Relaxed surfaces of BaSiO3 (Pnma)

Miller indices refer to the conventional cell with roughly a = 4.6 Å, b = 11.5 Å, c = 5.5 Å. A slab's termination, or an adsorbate's site, needn't be the most stable one. Unless it was free, the lattice is the bulk crystal's, which may come from another functional.

A (110) slab (12 Ba, 36 O and 12 Si atoms), relaxed in r2SCAN with the first 22 atoms held:
60
Lattice="5.5203 0 0 0 12.0624 0 0 0 28.6405" pbc="T T F"
Si 2.341 2.631 11.872
Si 5.101 8.46 12.334
O 0.86 2.311 12.603
O 0.266 9.868 12.638
O 3.026 3.809 12.702
Ba 0 5.06 13.212
Ba 2.76 11.091 13.212
O 2.494 6.31 13.722
O 5.255 0.251 13.785
O 4.66 7.809 13.82
Si 0.419 1.66 14.089
Si 3.18 7.488 14.551
O 1.9 1.339 14.82
O 5.255 2.838 14.919
O 2.494 8.897 14.855
Ba 2.76 4.088 15.429
Ba 0 10.119 15.429
O 0.266 5.339 15.939
O 3.62 6.837 16.038
O 3.026 11.342 16.002
Si 2.341 0.688 16.306
Si 5.101 6.517 16.768
O 0.948 9.205 7.58
Ba 2.573 1.885 8.346
O 1.108 4.352 8.255
Ba 0.336 6.964 8.447
O 0.98 11.885 8.53
Si 0.909 10.291 8.712
O 3.448 7.735 9.168
O 5.026 2.417 9.281
Si 0.353 3.765 9.56
O 4.927 10.019 9.581
O 2.183 10.038 9.82
Si 3.549 9.146 9.918
O 5.141 4.896 10.43
O 1.771 3.285 10.452
Ba 5.405 0.368 10.914
Ba 2.776 6.008 11.029
O 2.96 1.194 11.502
O 0.313 7.304 11.512
O 3.643 8.831 11.566
O 0.883 0.317 17.074
O 3.073 1.844 17.128
O 0.2 7.954 17.139
Ba 0.016 3.14 17.611
Ba 2.644 8.78 17.726
O 2.38 4.252 18.21
O 4.531 5.863 18.189
Si 0.789 0.002 18.722
O 4.944 11.172 18.821
Si 3.113 5.383 19.081
O 2.167 11.192 19.059
O 2.266 6.731 19.359
O 0.688 1.413 19.473
Si 3.669 10.92 19.929
O 3.74 9.325 20.111
Ba 3.096 2.184 20.193
Ba 5.334 7.263 20.294
O 3.868 4.796 20.385
O 3.708 12.005 21.06
